Relaxed structures: CsCaCl3

In strained CsCaCl3, one Ca atom in 6 was replaced by Cd, Lu or Bi. All runs used one cell of 30 atoms, in which the atoms and the lattice normal to the strained plane relaxed.

Cd substituting for Ca in CsCaCl3 (Cmmm), under -1.5% of biaxial strain in the (110) plane (on the ordered crystal's own axes), 1 in 6, relaxed in PBE:
{"group": "C2/m", "cell": {"a": 15.522, "b": 10.766, "c": 12.06, "beta": 108.76}, "sites": [["Ca", "2d", 0, 0.5, 0.5], ["Ca", "4i", 0.1661, 0, 0.168], ["Ca", "4i", 0.1676, 0.5, 0.1671], ["Cd", "2c", 0, 0, 0.5], ["Cl", "2a", 0, 0, 0], ["Cl", "2b", 0, 0.5, 0], ["Cl", "4h", 0, 0.2458, 0.5], ["Cl", "4i", 0.0814, 0, 0.3362], ["Cl", "4i", 0.0837, 0.5, 0.3338], ["Cl", "4i", 0.1635, 0, 0.6638], ["Cl", "4i", 0.1666, 0.5, 0.6661], ["Cl", "4i", 0.249, 0, 0.9999], ["Cl", "8j", 0.1671, 0.25, 0.1684], ["Cs", "4f", 0.25, 0.25, 0.5], ["Cs", "8j", 0.0827, 0.2483, 0.8308]]}

Lu substituting for Ca in CsCaCl3 (Cmmm), under -1.5% of biaxial strain in the (110) plane (on the ordered crystal's own axes), 1 in 6, spin-polarized, relaxed in PBE:
{"group": "C2/m", "cell": {"a": 15.557, "b": 10.766, "c": 12.062, "beta": 108.79}, "sites": [["Ca", "2d", 0, 0.5, 0.5], ["Ca", "4i", 0.1662, 0, 0.1679], ["Ca", "4i", 0.1677, 0.5, 0.1679], ["Cl", "2a", 0, 0, 0], ["Cl", "2b", 0, 0.5, 0], ["Cl", "4h", 0, 0.2435, 0.5], ["Cl", "4i", 0.0808, 0, 0.3385], ["Cl", "4i", 0.0841, 0.5, 0.3346], ["Cl", "4i", 0.1617, 0, 0.6613], ["Cl", "4i", 0.1666, 0.5, 0.6657], ["Cl", "4i", 0.2488, 0, 0.9992], ["Cl", "8j", 0.1675, 0.2501, 0.1703], ["Cs", "4f", 0.25, 0.25, 0.5], ["Cs", "8j", 0.0841, 0.2522, 0.8363], ["Lu", "2c", 0, 0, 0.5]]}

Bi substituting for Ca in CsCaCl3 (Cmmm), under -1.5% of biaxial strain in the (110) plane (on the ordered crystal's own axes), 1 in 6, spin-polarized, relaxed in PBE:
{"group": "C2/m", "cell": {"a": 16.129, "b": 10.766, "c": 12.223, "beta": 110.93}, "sites": [["Bi", "2c", 0, 0, 0.5], ["Ca", "2d", 0, 0.5, 0.5], ["Ca", "4i", 0.1651, 0.5, 0.1679], ["Ca", "4i", 0.1734, 0, 0.1579], ["Cl", "2a", 0, 0, 0], ["Cl", "2b", 0, 0.5, 0], ["Cl", "4h", 0, 0.2516, 0.5], ["Cl", "4i", 0.0885, 0.5, 0.3404], ["Cl", "4i", 0.1126, 0, 0.3321], ["Cl", "4i", 0.1543, 0.5, 0.6854], ["Cl", "4i", 0.1739, 0, 0.6521], ["Cl", "4i", 0.2422, 0, 0.9825], ["Cl", "8j", 0.1683, 0.2516, 0.1599], ["Cs", "4f", 0.25, 0.25, 0.5], ["Cs", "8j", 0.0761, 0.2463, 0.8343]]}
